Relaxed surfaces of CoPdScIn (P4/nmm)

Miller indices refer to the conventional cell with roughly a = 4.5 Å, c = 6.4 Å. A slab's termination, or an adsorbate's site, needn't be the most stable one. Unless it was free, the lattice is the bulk crystal's, which may come from another functional.

A (100) slab (12 Co, 12 In, 12 Pd and 12 Sc atoms), relaxed in r2SCAN:
48
Lattice="6.4345 0 0 0 9.0354 0 0 0 26.1914" pbc="T T F"
In 4.916 3.428 7.341
In 4.916 7.946 7.341
Sc 1.55 3.444 7.467
Sc 1.55 7.962 7.467
Co 6.312 1.134 7.609
Pd 3.291 1.184 7.576
Pd 3.291 5.701 7.576
Co 6.312 5.651 7.609
In 1.5 1.213 9.703
Sc 4.862 1.218 9.739
Co 0.001 3.472 9.683
Pd 3.209 3.47 9.682
In 1.5 5.731 9.703
Sc 4.862 5.736 9.739
Co 0.001 7.99 9.683
Pd 3.209 7.988 9.682
Co 0 1.259 11.981
Pd 3.202 1.261 11.987
Sc 1.556 3.518 11.963
In 4.935 3.517 11.957
Co 0 5.777 11.981
Pd 3.202 5.778 11.987
Sc 1.556 8.036 11.963
In 4.935 8.035 11.957
In 1.5 1.31 14.234
Sc 4.878 1.309 14.229
Co 0 3.568 14.21
Pd 3.232 3.566 14.205
In 1.5 5.828 14.234
Sc 4.878 5.826 14.229
Co 0 8.085 14.21
Pd 3.232 8.084 14.205
Pd 3.225 1.357 16.51
Co 6.434 1.355 16.508
Sc 1.572 3.609 16.453
In 4.934 3.614 16.488
Pd 3.225 5.875 16.51
Co 6.434 5.873 16.508
Sc 1.572 8.126 16.453
In 4.934 8.131 16.488
Pd 3.143 3.643 18.616
Co 0.123 3.693 18.583
Co 0.123 8.211 18.583
Pd 3.143 8.161 18.616
Sc 4.884 1.382 18.724
Sc 4.884 5.9 18.724
In 1.518 1.399 18.85
In 1.518 5.916 18.85

A (112) slab (12 Co, 12 In, 12 Pd and 12 Sc atoms), relaxed in r2SCAN:
48
Lattice="6.3158 0 0 0 9.1188 0 0 0 26.4556" pbc="T T F"
In 1.579 7.885 7.338
In 1.579 3.485 7.532
Sc 4.737 7.925 7.541
Sc 4.737 3.432 7.57
Co 0.052 5.719 7.641
Co 3.106 5.719 7.641
Pd 0.091 1.125 7.654
Pd 3.066 1.125 7.654
In 4.737 5.589 9.738
Co 3.163 3.386 9.778
Co 6.311 3.386 9.778
Sc 1.579 5.629 9.801
Pd 3.16 7.935 9.798
Pd 6.313 7.935 9.798
Sc 1.579 1.131 9.863
In 4.737 1.178 9.869
In 1.579 3.306 11.995
Sc 4.737 3.344 12.042
Co 3.163 1.101 12.086
Co 6.311 1.101 12.086
Pd 3.162 5.66 12.11
Pd 6.312 5.66 12.11
Sc 4.737 7.973 12.127
In 1.579 8.018 12.167
In 4.737 1.025 14.289
Sc 1.579 1.069 14.329
Pd 0.004 3.383 14.346
Pd 3.154 3.383 14.346
Sc 1.579 5.698 14.414
Co 0.005 7.942 14.369
Co 3.153 7.942 14.369
In 4.737 5.737 14.46
In 1.579 7.865 16.586
Sc 4.737 7.912 16.593
Pd 0.002 1.107 16.658
Pd 3.155 1.107 16.658
Sc 4.737 3.413 16.655
In 1.579 3.453 16.717
Co 0.005 5.657 16.678
Co 3.153 5.657 16.678
Co 3.21 3.323 18.814
Co 6.264 3.323 18.814
Pd 3.249 7.917 18.801
Pd 6.224 7.917 18.801
Sc 1.579 1.118 18.915
Sc 1.579 5.61 18.886
In 4.737 5.557 18.924
In 4.737 1.157 19.118

A (001) slab (8 Co, 8 In, 8 Pd and 8 Sc atoms), relaxed in r2SCAN with the first 16 atoms held:
32
Lattice="6.3158 0 0 0 6.4615 0 0 0 26.1166" pbc="T T F"
In 4.737 0 10.513
In 1.579 3.231 10.513
Sc 1.579 0 10.58
Sc 4.737 3.231 10.58
Pd 0 1.615 12.232
Pd 3.158 1.615 12.232
Pd 0 4.846 12.232
Pd 3.158 4.846 12.232
Sc 4.737 0 13.884
Sc 1.579 3.231 13.884
In 1.579 0 13.952
In 4.737 3.231 13.952
Co 0 1.615 15.449
Co 3.158 1.615 15.449
Co 0 4.846 15.449
Co 3.158 4.846 15.449
In 1.579 0 7.494
Sc 4.737 0 7.494
Sc 1.579 3.231 7.494
In 4.737 3.231 7.494
Co 0 1.615 8.978
Co 3.158 1.615 8.978
Co 0 4.846 8.978
Co 3.158 4.846 8.978
Sc 1.579 0 17.038
In 4.737 0 16.99
In 1.579 3.231 16.99
Sc 4.737 3.231 17.038
Pd 0 1.615 18.504
Pd 3.158 1.615 18.504
Pd 0 4.846 18.504
Pd 3.158 4.846 18.504

A (113) slab (24 Co, 24 In, 24 Pd and 24 Sc atoms), relaxed in r2SCAN:
96
Lattice="6.3158 0 0 0 23.2673 0 0 0 25.6214" pbc="T T F"
Pd 3.166 21.086 7.689
Pd 6.308 21.086 7.689
In 4.737 0.046 7.929
Sc 1.579 0.031 7.972
In 1.579 11.707 7.99
Sc 4.737 11.736 8.009
Co 3.234 2.224 8.48
Co 6.24 2.225 8.479
Co 0.062 13.855 8.485
Co 3.096 13.855 8.485
In 4.737 4.411 8.607
In 1.579 16.043 8.575
Sc 1.579 4.39 8.822
Sc 4.737 16.046 8.778
Pd 0.06 18.29 9.27
Pd 3.098 18.29 9.27
Pd 3.248 6.636 9.392
Pd 6.226 6.636 9.392
Sc 1.579 8.927 9.646
In 4.737 8.984 9.638
Sc 4.737 20.552 9.748
In 1.579 20.588 9.816
Co 3.168 11.148 10.083
Co 6.306 11.148 10.083
Co 0.006 22.789 10.132
Co 3.152 22.789 10.132
In 1.579 1.701 10.497
In 4.737 13.35 10.511
Sc 4.737 1.723 10.58
Sc 1.579 13.369 10.597
Pd 3.161 3.978 11.048
Pd 6.313 3.978 11.048
Pd 0.002 15.643 11.003
Pd 3.156 15.643 11.003
Sc 1.579 17.893 11.498
In 4.737 17.938 11.519
Sc 4.737 6.24 11.561
In 1.579 6.272 11.576
Co 0.001 8.473 11.843
Co 3.157 8.473 11.843
Co 0.002 20.105 11.954
Co 3.156 20.105 11.954
In 1.579 10.628 12.222
Sc 4.737 10.649 12.282
Sc 1.579 22.311 12.344
In 4.737 22.285 12.28
Pd 0.015 1.327 12.815
Pd 3.143 1.327 12.815
Pd 3.173 12.909 12.807
Pd 6.301 12.908 12.807
Sc 1.579 3.587 13.339
In 1.579 15.218 13.342
Sc 4.737 15.192 13.278
In 4.737 3.608 13.399
Co 3.16 17.397 13.668
Co 6.314 17.397 13.668
Co -0.001 5.762 13.778
Co 3.158 5.762 13.778
In 4.737 7.964 14.046
Sc 1.579 7.996 14.06
In 1.579 19.565 14.103
Sc 4.737 19.61 14.123
Pd 0.003 10.257 14.573
Pd 3.155 10.257 14.573
Pd 3.16 21.86 14.619
Pd 6.314 21.86 14.619
Sc 4.737 0.867 15.024
Sc 1.579 12.512 15.041
In 1.579 0.885 15.111
In 4.737 12.535 15.125
Co 0.01 3.087 15.538
Co 3.148 3.087 15.538
Co 3.164 14.713 15.49
Co 6.31 14.714 15.49
In 4.737 16.915 15.805
Sc 1.579 16.951 15.874
In 1.579 5.252 15.983
Sc 4.737 5.309 15.976
Pd 0.09 7.599 16.23
Pd 3.068 7.599 16.23
Pd 3.217 19.213 16.351
Pd 6.256 19.213 16.351
Sc 4.737 9.845 16.799
Sc 1.579 21.457 16.843
In 1.579 9.824 17.014
In 4.737 21.46 17.046
Co 3.22 0.38 17.137
Co 6.254 0.381 17.136
Co 0.076 12.011 17.142
Co 3.082 12.011 17.142
Sc 1.579 2.5 17.612
In 4.737 2.528 17.631
Sc 4.737 14.204 17.649
In 1.579 14.19 17.693
Pd 0.008 16.417 17.932
Pd 3.15 16.417 17.932
